Relaxed point defects in Cu2AsLiS4 (I-4)

Each is one defect in a periodic cell, named by the atoms that it adds and removes. Nearby atoms may have rearranged, and its site needn't be the most stable one. Unless it was free, the lattice is the bulk crystal's, which may come from another functional.

Li in place of one As atom (As5Cu12Li7S24, charge -3, atomic moments summing to 0.8 μB), relaxed in r2SCAN:
48
Lattice="2.637 -7.911 -5.3519 2.637 7.911 -5.3519 7.911 -2.637 5.3519" pbc="T T T"
Cu 5.239 -0.014 -10.625
Cu 5.174 -2.618 -8.022
S 3.906 -1.318 -6.781
S 6.463 -3.901 -6.66
S 9.257 -1.375 -6.686
S 6.597 1.355 -6.722
S 4.055 3.945 -6.653
As 5.242 -5.242 -5.356
Li 5.284 -0.039 -5.373
As 10.517 -0.045 -5.354
Cu 7.881 2.555 -5.395
Cu 7.824 -2.584 -5.325
Cu 2.771 2.588 -5.266
S 6.622 -6.514 -4.104
S 3.923 -3.972 -4.129
S 9.16 -4.033 -4.137
S 6.632 4.015 -4.058
S 11.864 -1.21 -3.99
S 9.23 1.221 -4.047
S 3.946 6.481 -4.009
S 6.631 -1.357 -3.925
S 3.963 1.309 -3.918
Li 5.26 -7.845 -2.677
Cu 2.729 -5.261 -2.663
Cu 7.908 -5.28 -2.674
Li 5.31 -2.682 -2.658
Li 10.49 -2.675 -2.719
Cu 7.933 -0.107 -2.682
Cu 2.632 0.083 -2.664
Li 10.552 2.632 -2.673
Li 5.238 2.669 -2.668
S 6.697 1.293 -1.37
S 9.139 -6.597 -1.271
S 3.868 -1.294 -1.332
S 9.164 3.966 -1.27
S 6.671 -4.009 -1.227
S 9.259 -1.265 -1.242
S 1.326 1.295 -1.235
Cu 10.536 -5.171 -0.104
Cu 5.294 0.002 -0.069
As 2.657 -2.643 0.006
As 7.97 -2.639 -0.025
As 7.89 2.605 -0.009
S 9.25 1.36 1.231
S 9.248 -3.869 1.326
S 6.613 -1.385 1.269
Cu 5.286 -2.631 2.663
Li 7.924 0.023 2.682

Cu in place of one S atom (As6Cu13Li6S23, charge +1), loosely relaxed in r2SCAN:
48
Lattice="2.637 -7.911 -5.3519 2.637 7.911 -5.3519 7.911 -2.637 5.3519" pbc="T T T"
Cu 5.387 -2.532 -7.932
S 6.59 -3.971 -6.678
S 3.972 -1.273 -6.693
S 9.232 -1.256 -6.657
S 6.48 1.358 -6.664
S 3.991 3.953 -6.707
As 5.297 -5.282 -5.416
As 5.201 0.045 -5.405
As 5.201 5.252 -5.364
Cu 7.881 -2.575 -5.339
Cu 7.84 2.625 -5.338
S 6.663 -6.476 -4.098
S 3.966 -4.042 -4.136
S 6.437 -1.268 -4.095
S 11.875 -1.177 -4.109
S 3.904 1.298 -4.09
S 9.226 1.272 -4.079
S 3.937 6.557 -4.087
S 9.252 -3.895 -4.04
S 6.606 4.083 -4.049
Cu 8.119 -0.363 -3.082
Li 5.261 -7.83 -2.723
Cu 2.641 -5.229 -2.721
Cu 7.95 -5.197 -2.74
Li 5.2 -2.683 -2.672
Li 10.557 -2.498 -2.702
Cu 2.606 0.035 -2.728
Li 5.326 2.577 -2.712
S 3.79 -1.358 -1.351
S 9.128 -6.542 -1.348
S 6.595 -4.032 -1.332
S 9.045 -1.184 -1.297
S 1.391 1.312 -1.317
S 9.123 4.051 -1.325
As 7.721 2.7 -0.161
As 7.909 -7.878 -0.057
Cu 10.548 -5.281 -0.066
As 7.852 -2.763 -0.052
Cu 10.512 -10.521 -0.026
Cu 10.516 0.143 0.015
Cu 7.826 0.257 0.022
Cu 4.954 -0.312 0.246
S 9.23 -3.888 1.246
S 6.632 -1.316 1.265
S 9.223 1.638 1.287
Li 7.866 -5.205 2.689
Cu 5.206 -2.54 2.693
Li 8.024 0.13 2.731

Cu in place of one S atom (As6Cu13Li6S23, charge -1), loosely relaxed in r2SCAN:
48
Lattice="2.637 -7.911 -5.3519 2.637 7.911 -5.3519 7.911 -2.637 5.3519" pbc="T T T"
Cu 5.358 -2.549 -8.008
S 6.577 -3.929 -6.679
S 4.003 -1.282 -6.71
S 6.544 1.315 -6.661
S 4.003 3.874 -6.665
S 9.253 -1.296 -6.58
As 5.288 -5.247 -5.391
Cu 2.749 -2.599 -5.363
As 5.247 0.017 -5.396
As 5.233 5.199 -5.376
Cu 7.902 -2.614 -5.29
S 6.681 -6.503 -4.231
S 3.962 -4.023 -4.098
S 9.307 -3.975 -4.057
S 6.463 -1.288 -4.052
S 11.892 -1.225 -4.076
S 3.961 1.276 -4.053
S 3.988 6.548 -4.103
S 9.227 1.248 -4.038
S 6.66 4.048 -4.033
Cu 8.151 -0.403 -3.028
Cu 7.997 -5.314 -2.813
Li 5.379 -7.857 -2.736
Cu 2.673 -5.276 -2.703
Li 10.52 -2.524 -2.67
Cu 2.549 0.085 -2.748
Li 5.34 2.601 -2.668
Li 5.244 -2.721 -2.628
S 6.636 -4.127 -1.458
S 3.745 -1.403 -1.421
S 9.059 -1.3 -1.259
S 1.369 1.384 -1.343
S 9.189 4.034 -1.347
S 9.118 -6.422 -1.175
As 7.776 2.64 -0.21
As 7.933 -7.873 -0.016
Cu 5.28 -5.28 -0.022
Cu 10.521 0.006 0.013
As 7.685 -2.854 0.127
Cu 4.897 -0.405 0.095
Cu 7.866 -0.131 0.242
S 9.25 1.576 1.223
S 9.311 -3.972 1.267
S 6.299 -0.728 1.685
Li 7.953 -5.244 2.684
Cu 5.281 -2.56 2.66
Li 7.982 0.337 2.858
Cu 7.916 -2.603 5.318

Cu in place of one S atom (As6Cu13Li6S23, charge -3), loosely relaxed in r2SCAN:
48
Lattice="2.637 -7.911 -5.3519 2.637 7.911 -5.3519 7.911 -2.637 5.3519" pbc="T T T"
Cu 5.286 -0.115 -10.562
Li 7.892 -0.083 -7.973
Cu 5.21 -2.705 -7.91
S 3.815 -1.29 -6.803
S 6.466 1.314 -6.765
S 6.531 -4.116 -6.678
S 9.374 -1.392 -6.694
S 4.22 4.097 -6.579
As 5.092 0.035 -5.553
Cu 8.003 -2.78 -5.475
Cu 7.698 2.721 -5.428
As 5.306 -5.345 -5.256
Cu 2.626 -2.587 -5.281
S 6.469 -1.368 -4.457
S 3.68 1.377 -4.482
S 9.295 1.394 -4.391
S 9.228 -3.959 -3.96
S 4.061 -3.943 -4.034
S 11.903 -1.172 -4.04
S 3.975 6.383 -3.899
S 6.63 -6.512 -3.822
S 6.456 3.743 -3.815
Cu 8.001 -0.185 -3.542
Cu 2.674 0.149 -2.812
Cu 2.688 -5.138 -2.703
Li 5.012 2.13 -2.654
Li 10.29 -2.256 -2.605
Cu 7.873 4.965 -2.561
Cu 7.925 -5.143 -2.519
Li 5.338 -2.229 -2.543
Li 10.45 2.449 -2.515
S 4.836 -0.085 -1.687
S 8.891 -0.45 -1.566
S 9.267 -6.557 -1.334
Cu 6.918 0.465 -1.278
S 6.542 -3.853 -1.24
S 1.436 1.156 -1.171
S 9.151 3.815 -1.096
Cu 10.447 0.426 -0.202
As 7.986 -7.902 -0.102
As 7.728 2.463 0.028
As 8.075 -2.707 0.066
As 2.894 -2.573 0.146
Cu 5.17 -0.211 0.508
S 9.159 1.367 1.424
S 6.591 -1.611 1.492
S 9.266 -4.091 1.623
Li 7.953 -0.163 2.747

Cu in place of one S atom (As6Cu13Li6S23, charge -2, atomic moments summing to 0.8 μB), loosely relaxed in r2SCAN:
48
Lattice="2.637 -7.911 -5.3519 2.637 7.911 -5.3519 7.911 -2.637 5.3519" pbc="T T T"
Cu 5.292 -0.116 -10.565
Li 7.871 -0.079 -7.973
Cu 5.221 -2.723 -7.925
S 3.851 -1.291 -6.816
S 6.489 1.352 -6.76
S 6.539 -4.124 -6.687
S 9.347 -1.372 -6.666
S 4.174 4.14 -6.649
As 5.124 0.047 -5.576
Cu 8.01 -2.804 -5.479
Cu 7.763 2.689 -5.371
As 5.306 -5.333 -5.266
Cu 2.649 -2.582 -5.302
S 6.442 -1.382 -4.482
S 3.74 1.376 -4.487
S 9.255 1.33 -4.255
S 9.232 -4.01 -3.983
S 4.05 -3.944 -4.044
S 11.914 -1.175 -4.042
S 3.976 6.38 -3.911
S 6.593 -6.5 -3.821
S 6.45 3.767 -3.84
Cu 7.98 -0.293 -3.445
Cu 2.698 0.194 -2.81
Cu 2.679 -5.126 -2.698
Li 10.349 -2.353 -2.668
Li 5.053 2.149 -2.655
Li 5.316 -2.229 -2.552
Li 10.47 2.587 -2.579
Cu 7.913 -5.154 -2.531
Cu 7.824 4.989 -2.54
S 4.882 -0.064 -1.703
S 8.898 -0.664 -1.504
S 9.222 -6.544 -1.298
S 6.551 -3.854 -1.231
Cu 6.969 0.431 -1.203
S 1.444 1.169 -1.176
S 9.141 3.842 -1.106
Cu 10.479 0.37 -0.238
As 7.972 -7.91 -0.063
As 7.768 2.447 0.017
As 2.871 -2.564 0.118
As 7.947 -2.637 0.098
Cu 5.114 -0.201 0.491
S 9.187 1.345 1.401
S 9.288 -3.977 1.508
S 6.524 -1.551 1.537
Li 7.952 -0.122 2.778

Cu in place of one As atom (As5Cu13Li6S24, charge -4), relaxed in r2SCAN:
48
Lattice="2.637 -7.911 -5.3519 2.637 7.911 -5.3519 7.911 -2.637 5.3519" pbc="T T T"
Cu 5.269 0.012 -10.658
Cu 5.245 -2.638 -7.975
S 6.522 -3.949 -6.66
S 9.231 -1.379 -6.696
S 4.019 -1.276 -6.744
S 6.514 1.314 -6.714
S 4.013 3.946 -6.644
Cu 2.693 -2.509 -5.45
As 10.522 -0.036 -5.373
Cu 7.844 2.541 -5.43
As 5.256 -5.239 -5.332
Cu 7.82 -2.596 -5.327
Cu 5.298 -0.029 -5.343
Cu 2.745 2.593 -5.263
S 6.63 -6.538 -4.072
S 9.189 -4.021 -4.092
S 3.902 -3.94 -4.079
S 9.21 1.244 -4.068
S 6.602 -1.304 -3.982
S 11.884 -1.221 -3.997
S 3.973 1.244 -3.982
S 6.622 3.975 -4.037
S 3.926 6.495 -4.014
Li 5.237 -7.865 -2.671
Cu 7.91 -5.273 -2.655
Cu 2.685 -5.231 -2.653
Li 10.544 -2.672 -2.683
Li 5.313 -2.631 -2.676
Cu 7.945 -0.069 -2.706
Cu 2.615 0.037 -2.706
Li 5.228 2.596 -2.693
Li 10.528 2.632 -2.668
Cu 7.909 5.265 -2.672
S 6.679 1.26 -1.371
S 9.185 -6.551 -1.267
S 6.617 -4.018 -1.252
S 3.879 -1.27 -1.341
S 9.262 -1.266 -1.282
S 1.351 1.305 -1.26
S 9.166 3.975 -1.268
As 2.657 -2.645 0.008
As 7.952 -2.628 -0.045
Cu 5.292 -0.002 -0.05
As 7.887 2.604 0.008
S 9.23 -3.901 1.308
S 6.578 -1.375 1.292
S 9.259 1.379 1.262
Li 7.917 0.029 2.678

Cu in place of one As atom (As5Cu13Li6S24, charge -3, atomic moments summing to 0.9 μB), relaxed in r2SCAN:
48
Lattice="2.637 -7.911 -5.3519 2.637 7.911 -5.3519 7.911 -2.637 5.3519" pbc="T T T"
Cu 5.26 -0.006 -10.655
Cu 5.214 -2.621 -8.003
S 9.246 -1.372 -6.692
S 3.97 -1.292 -6.737
S 6.547 1.317 -6.708
S 6.492 -3.914 -6.646
S 4.042 3.928 -6.638
As 5.259 -5.248 -5.357
Cu 5.268 -0.023 -5.375
As 10.516 -0.036 -5.365
Cu 7.875 2.547 -5.425
Cu 7.827 -2.566 -5.294
As 5.295 5.258 -5.346
Cu 2.756 2.563 -5.247
S 6.621 -6.515 -4.091
S 3.939 -3.986 -4.109
S 9.181 -4.014 -4.102
S 9.221 1.24 -4.062
S 6.622 3.991 -4.055
S 6.577 -1.249 -3.976
S 11.877 -1.213 -4.015
S 3.997 1.217 -3.951
S 3.942 6.483 -4.024
Li 5.25 -7.859 -2.681
Cu 2.706 -5.257 -2.665
Cu 7.909 -5.267 -2.666
Li 10.532 -2.659 -2.693
Li 5.31 -2.631 -2.679
Cu 7.944 -0.07 -2.693
Cu 2.614 0.042 -2.68
Li 5.231 2.631 -2.679
Li 10.544 2.62 -2.659
Cu 7.908 5.266 -2.683
S 6.683 1.284 -1.361
S 9.156 -6.575 -1.27
S 6.638 -3.998 -1.254
S 3.871 -1.289 -1.324
S 9.247 -1.263 -1.266
S 1.348 1.306 -1.254
S 9.161 3.968 -1.273
Cu 10.563 -5.172 -0.09
Cu 5.296 -0.001 -0.052
As 7.956 -2.638 -0.033
As 7.891 2.609 0
S 9.232 -3.893 1.319
S 6.599 -1.392 1.281
S 9.255 1.368 1.257
Li 7.911 0.026 2.678

Cu in place of one As atom (As5Cu13Li6S24, charge -5, atomic moments summing to 0.8 μB), loosely relaxed in r2SCAN:
48
Lattice="2.637 -7.911 -5.3519 2.637 7.911 -5.3519 7.911 -2.637 5.3519" pbc="T T T"
Cu 5.274 0.013 -10.681
Cu 5.24 -2.64 -7.976
S 4.034 -1.236 -6.769
S 9.211 -1.411 -6.675
S 6.534 1.34 -6.74
S 6.502 -3.947 -6.642
S 3.979 3.942 -6.621
Cu 5.309 0.014 -5.361
As 10.542 -0.04 -5.388
Cu 7.865 2.556 -5.429
Cu 7.81 -2.611 -5.311
Cu 2.712 2.592 -5.254
As 5.228 -5.257 -5.249
S 9.187 -4.024 -4.084
S 9.226 1.242 -4.076
S 6.738 -6.661 -4.018
S 3.818 -3.829 -4.044
S 6.593 -1.286 -3.991
S 11.889 -1.228 -3.998
S 3.96 1.25 -3.993
S 6.62 3.952 -4.029
S 3.914 6.494 -4.019
Li 5.255 -7.885 -2.668
Cu 2.67 -5.205 -2.656
Li 10.53 -2.658 -2.695
Li 5.323 -2.636 -2.682
Cu 7.95 -0.072 -2.718
Cu 2.631 0.04 -2.674
Li 5.194 2.611 -2.677
Li 10.544 2.625 -2.675
Cu 7.898 5.261 -2.665
Cu 7.928 -5.301 -2.645
S 3.916 -1.271 -1.364
S 6.682 1.261 -1.396
S 9.228 -6.544 -1.252
S 6.644 -4.017 -1.263
S 9.244 -1.274 -1.281
S 1.308 1.301 -1.313
S 9.167 3.969 -1.277
Cu 10.612 -5.096 -0.135
Cu 5.318 -0.013 -0.088
As 2.662 -2.643 0.004
As 7.961 -2.645 -0.005
As 7.875 2.605 -0.002
S 9.274 -3.934 1.315
S 6.541 -1.372 1.285
S 9.239 1.383 1.27
Li 7.884 0.018 2.662

As in place of one S atom (As7Cu12Li6S23, charge -1), loosely relaxed in r2SCAN:
48
Lattice="2.637 -7.911 -5.3519 2.637 7.911 -5.3519 7.911 -2.637 5.3519" pbc="T T T"
Cu 5.257 -2.603 -8.026
Li 7.914 0.006 -8.003
S 9.335 -1.32 -6.67
S 4 3.934 -6.651
S 6.483 -3.888 -6.597
S 4.013 -1.306 -6.649
S 6.513 1.328 -6.628
Cu 7.989 -2.647 -5.358
As 5.298 -5.279 -5.332
Cu 2.656 -2.638 -5.35
As 5.275 -0.014 -5.345
Cu 7.93 2.612 -5.342
S 6.603 -1.275 -4.092
S 11.904 -1.226 -4.062
S 3.918 1.222 -4.076
S 6.597 4.027 -4.058
S 6.608 -6.51 -4.011
S 3.973 -4.033 -4.035
S 9.287 -4.009 -4.041
S 9.218 1.181 -4.046
S 3.984 6.512 -4.042
Li 5.078 2.825 -2.802
Cu 2.638 -5.254 -2.661
Cu 7.954 -5.25 -2.684
Li 10.568 -2.601 -2.689
Cu 7.935 -0.054 -2.687
Cu 2.635 -0.015 -2.659
Li 10.488 2.63 -2.657
Cu 7.929 5.247 -2.668
Li 5.287 -2.614 -2.648
As 6.507 1.333 -1.507
S 9.209 -6.574 -1.32
S 6.672 -3.988 -1.286
S 3.897 -1.29 -1.262
S 9.156 -1.335 -1.277
S 1.404 1.312 -1.277
S 9.185 3.984 -1.25
As 7.855 2.583 -0.081
As 7.955 -7.906 -0.022
As 2.642 -2.65 -0.014
As 7.912 -2.657 0.011
Cu 0.034 -0.013 0.016
Cu 5.287 0.012 0.007
Cu 10.507 0.009 0.009
S 9.228 -3.903 1.32
S 6.597 -1.412 1.303
S 9.239 1.43 1.301
Li 7.952 0.004 2.646

As in place of one Li atom (As7Cu12Li5S24, charge +4), loosely relaxed in r2SCAN:
48
Lattice="2.637 -7.911 -5.3519 2.637 7.911 -5.3519 7.911 -2.637 5.3519" pbc="T T T"
Cu 5.368 -2.631 -8.104
Cu 5.236 2.61 -7.988
S 6.604 -3.918 -6.744
S 4.068 -1.406 -6.651
S 9.339 -1.296 -6.66
S 6.545 1.342 -6.61
S 4.004 3.907 -6.626
As 5.401 -0.13 -5.452
Cu 7.983 -2.676 -5.424
Cu 13.131 -2.591 -5.356
As 5.165 -5.371 -5.258
Cu 7.973 2.607 -5.298
S 6.625 -6.497 -4.073
S 6.636 -1.342 -4.099
S 3.97 6.582 -4.104
S 3.895 -4.066 -4.046
S 9.215 -4.018 -4.045
S 11.863 -1.262 -4.024
S 9.273 1.205 -4.022
S 3.915 1.267 -4.007
S 6.72 3.98 -3.961
Li 5.318 -7.876 -2.664
Cu 7.895 -5.252 -2.658
Li 5.247 -2.677 -2.689
Cu 7.863 -0.029 -2.73
Cu 2.599 0.098 -2.656
As 5.306 2.64 -2.706
Li 10.536 -2.616 -2.588
Cu 7.971 5.264 -2.618
S 6.571 1.23 -1.404
S 9.129 -6.565 -1.264
S 6.65 -3.958 -1.282
S 3.825 -1.332 -1.341
S 9.098 -1.243 -1.255
S 1.322 1.318 -1.292
S 9.229 3.949 -1.287
As 2.541 -2.58 -0.082
Cu 5.222 -0.015 -0.076
As 7.936 -7.923 0.013
Cu 10.525 -5.283 -0.008
As 7.878 -2.622 -0.007
Cu 10.514 0.008 0.061
As 7.988 2.747 0.076
S 9.279 -3.795 1.261
S 6.508 -1.389 1.255
S 9.21 1.423 1.331
Li 7.989 -5.269 2.612
Li 7.814 0.023 2.675

As in place of one Li atom (As7Cu12Li5S24, charge +3, atomic moments summing to 0.8 μB), loosely relaxed in r2SCAN:
48
Lattice="2.637 -7.911 -5.3519 2.637 7.911 -5.3519 7.911 -2.637 5.3519" pbc="T T T"
Cu 5.314 -2.629 -8.061
Cu 5.246 2.612 -8.012
S 9.32 -1.319 -6.653
S 6.478 -3.886 -6.598
S 4.028 -1.37 -6.642
S 6.535 1.337 -6.633
S 4.019 3.913 -6.636
Cu 7.953 -2.649 -5.37
As 5.367 -0.096 -5.439
As 5.18 -5.349 -5.263
As 10.571 -0.023 -5.349
S 6.619 -6.497 -4.061
S 6.608 -1.298 -4.069
S 3.9 1.191 -4.08
S 6.751 4.052 -4.075
S 3.967 6.54 -4.07
S 3.901 -4.045 -4.041
S 9.221 -4.029 -4.047
S 11.87 -1.266 -4.044
S 9.267 1.211 -4.047
Li 5.312 -7.89 -2.668
Cu 7.906 -5.261 -2.659
Li 5.246 -2.658 -2.678
Cu 2.605 0.05 -2.654
Cu 7.894 -0.027 -2.725
As 5.289 2.664 -2.702
Li 10.538 -2.615 -2.627
S 6.633 1.235 -1.358
S 9.136 -6.579 -1.274
S 6.666 -3.949 -1.305
S 3.842 -1.322 -1.314
S 9.123 -1.272 -1.27
S 1.347 1.319 -1.298
S 9.208 3.958 -1.297
As 2.569 -2.603 -0.057
Cu 5.239 -0.006 -0.052
Cu 10.529 -10.53 -0.005
Cu 5.346 -5.31 0
Cu 10.513 -5.282 0
As 7.889 -2.628 -0.006
Cu 10.53 0.004 0.027
As 7.977 2.727 0.056
S 9.244 -3.829 1.279
S 6.557 -1.373 1.265
S 9.225 1.412 1.31
Li 7.957 -5.281 2.636
Cu 5.33 -2.628 2.714
Li 7.854 0.027 2.677

As in place of one Li atom (As7Cu12Li5S24, charge +1, atomic moments summing to 0.8 μB), loosely relaxed in r2SCAN:
48
Lattice="2.637 -7.911 -5.3519 2.637 7.911 -5.3519 7.911 -2.637 5.3519" pbc="T T T"
Cu 5.353 -2.65 -8.015
Cu 5.263 2.649 -7.976
S 3.99 -1.364 -6.72
S 6.541 1.301 -6.667
S 3.946 3.908 -6.666
S 9.352 -1.349 -6.634
S 6.479 -3.752 -6.39
As 5.315 -0.127 -5.476
As 5.216 5.23 -5.379
Cu 2.77 -7.815 -5.298
As 5.247 -5.216 -5.268
Cu 8.065 -2.602 -5.226
S 3.859 1.065 -4.26
S 6.622 -6.471 -4.065
S 6.562 -1.293 -4.086
S 9.298 1.172 -4.056
S 3.886 -4.005 -4.006
S 11.924 -1.259 -4.034
S 3.983 6.518 -4.042
S 9.325 -3.962 -3.921
S 6.919 3.83 -3.895
Cu 7.861 -0.014 -2.793
As 5.192 2.666 -2.838
Li 5.349 -7.911 -2.685
Cu 7.935 -5.257 -2.676
Li 5.22 -2.614 -2.653
Cu 2.562 0.038 -2.698
Li 10.553 -2.489 -2.572
Cu 8.05 5.223 -2.538
S 6.388 1.202 -1.618
S 9.163 -6.583 -1.289
S 6.624 -3.977 -1.329
S 3.754 -1.339 -1.346
S 9.025 -1.234 -1.286
S 1.425 1.388 -1.308
S 9.337 4.007 -1.166
Cu 5.141 0.005 -0.129
As 7.985 -7.953 0.001
Cu 5.378 -5.402 -0.03
Cu 10.523 -5.259 -0.008
As 7.822 -2.625 -0.029
Cu 10.489 -0.002 -0.019
As 7.993 2.707 0.079
S 6.466 -1.377 1.224
S 9.172 -3.836 1.256
S 9.283 1.389 1.369
Li 7.852 -0.009 2.627
Li 7.891 -5.248 2.66

As in place of one Cu atom (As7Cu11Li6S24, charge +4), loosely relaxed in r2SCAN:
48
Lattice="2.637 -7.911 -5.3519 2.637 7.911 -5.3519 7.911 -2.637 5.3519" pbc="T T T"
Cu 5.339 -0.009 -10.639
Cu 5.286 -2.666 -8.029
As 5.238 2.652 -8.01
S 3.92 3.833 -6.654
S 6.525 -3.952 -6.642
S 3.994 -1.461 -6.621
S 9.345 -1.369 -6.65
S 6.535 1.395 -6.639
As 5.367 -5.382 -5.449
Cu 7.931 -2.662 -5.387
As 5.133 -0.138 -5.265
S 6.656 -6.481 -4.076
S 9.296 -4.012 -4.097
S 6.612 -1.268 -4.1
S 9.116 1.211 -4.129
S 3.879 -3.958 -4.011
S 11.923 -1.315 -4.002
S 3.882 1.173 -4.038
S 6.682 4.056 -3.98
S 3.989 6.491 -4.004
Li 10.427 2.624 -2.755
Li 5.358 -7.89 -2.703
Cu 7.939 -5.169 -2.739
Cu 7.866 -0.042 -2.689
Li 5.262 2.618 -2.724
Li 10.529 -2.725 -2.576
Li 5.277 -2.528 -2.576
Cu 2.556 -0.055 -2.644
S 9.118 -6.529 -1.348
S 6.661 -3.944 -1.328
S 9.109 -1.356 -1.332
S 1.361 1.308 -1.299
S 6.702 1.352 -1.348
S 3.879 -1.217 -1.215
S 9.23 3.991 -1.25
As 7.823 -7.807 -0.118
Cu 10.451 -5.293 0.04
Cu 5.263 -5.198 -0.04
As 7.877 -2.631 -0.007
Cu 10.488 -0.085 -0.038
Cu 5.382 0.055 -0.017
As 7.955 2.633 -0.03
As 2.786 -2.558 0.129
S 9.297 1.395 1.244
S 9.166 -3.873 1.31
S 6.605 -1.36 1.283
Li 7.938 0.053 2.644
Cu 5.399 -2.623 2.707

As in place of one Cu atom (As7Cu11Li6S24, charge +2), loosely relaxed in r2SCAN:
48
Lattice="2.637 -7.911 -5.3519 2.637 7.911 -5.3519 7.911 -2.637 5.3519" pbc="T T T"
As 5.286 0.006 -10.414
Cu 5.288 -2.678 -8.01
S 4.043 -1.323 -6.697
S 9.271 -1.313 -6.684
S 6.491 1.326 -6.679
S 6.502 -3.997 -6.621
S 4.063 3.898 -6.62
Cu 7.891 -2.618 -5.382
As 5.268 -0.008 -5.372
As 5.296 -5.264 -5.276
Cu 2.648 2.596 -5.336
S 3.91 -4.029 -4.09
S 9.218 -4.002 -4.069
S 6.606 -1.217 -4.081
S 11.633 -1.02 -4.052
S 9.127 1.341 -4.064
S 6.615 -6.52 -4.047
S 3.946 1.203 -4.04
S 6.737 3.944 -4.025
S 4.184 6.252 -4.02
Li 5.263 -7.903 -2.679
Cu 2.625 -5.279 -2.719
Cu 7.906 -5.228 -2.699
Li 5.274 -2.607 -2.74
Cu 2.606 -0.09 -2.707
Cu 7.889 0.026 -2.67
Li 5.272 2.629 -2.694
Li 10.506 -2.623 -2.639
S 6.645 -3.928 -1.355
S 9.116 -6.552 -1.323
S 3.912 -1.334 -1.303
S 9.143 -1.285 -1.297
S 1.333 1.178 -1.298
S 6.687 1.345 -1.284
S 9.235 4.064 -1.247
As 7.741 -7.757 -0.074
Cu 5.281 -5.263 -0.094
Cu 10.545 -5.254 -0.064
As 2.819 -2.81 -0.041
As 7.904 -2.64 -0.045
Cu 5.287 -0.01 -0.024
As 7.886 2.598 0.087
S 9.212 -3.902 1.237
S 6.618 -1.376 1.259
S 9.26 1.375 1.316
Li 7.968 -5.281 2.683
Cu 5.337 -2.569 2.668
Li 7.869 -0.003 2.69

As in place of one Cu atom (As7Cu11Li6S24, charge +1, atomic moments summing to 0.8 μB), loosely relaxed in r2SCAN:
48
Lattice="2.637 -7.911 -5.3519 2.637 7.911 -5.3519 7.911 -2.637 5.3519" pbc="T T T"
Cu 5.218 -2.746 -8.037
Li 7.882 -0.028 -8.008
S 4.041 -1.325 -6.736
S 9.291 -1.304 -6.652
S 6.515 1.336 -6.677
S 6.55 -3.952 -6.63
S 4.027 3.882 -6.588
Cu 7.961 -2.649 -5.361
As 5.281 -0.022 -5.403
As 5.347 -5.216 -5.308
As 5.4 5.084 -5.335
As 2.784 -7.738 -5.139
S 9.204 -4.104 -4.066
S 3.938 -4.013 -4.088
S 6.613 -1.236 -4.117
S 3.96 1.186 -4.082
S 6.569 -6.547 -4.041
S 11.669 -1.02 -4.012
S 9.144 1.353 -4
S 6.743 3.955 -3.973
S 4.149 6.212 -3.957
Cu 7.862 -5.29 -2.681
Cu 2.649 -5.227 -2.686
Li 10.477 -2.678 -2.716
Li 5.285 -2.585 -2.727
Cu 2.63 -0.071 -2.728
Cu 7.852 0.019 -2.671
Li 5.265 2.594 -2.696
S 1.492 1.373 -1.388
S 9.115 -6.549 -1.281
S 6.623 -3.949 -1.348
S 3.838 -1.384 -1.303
S 9.138 -1.319 -1.344
S 6.524 1.202 -1.299
S 9.491 4.346 -1.225
Cu 10.569 -5.237 -0.072
As 7.892 -2.641 -0.065
As 7.754 -7.758 -0.022
Cu 5.283 -5.263 -0.043
Cu 5.166 -0.077 -0.02
Cu 10.503 -0.072 0.013
As 7.844 2.505 -0.016
S 9.225 -3.879 1.221
S 6.604 -1.359 1.209
S 9.185 1.281 1.333
Li 7.99 -5.187 2.745
Cu 5.37 -2.518 2.687
Li 7.801 -0.017 2.698
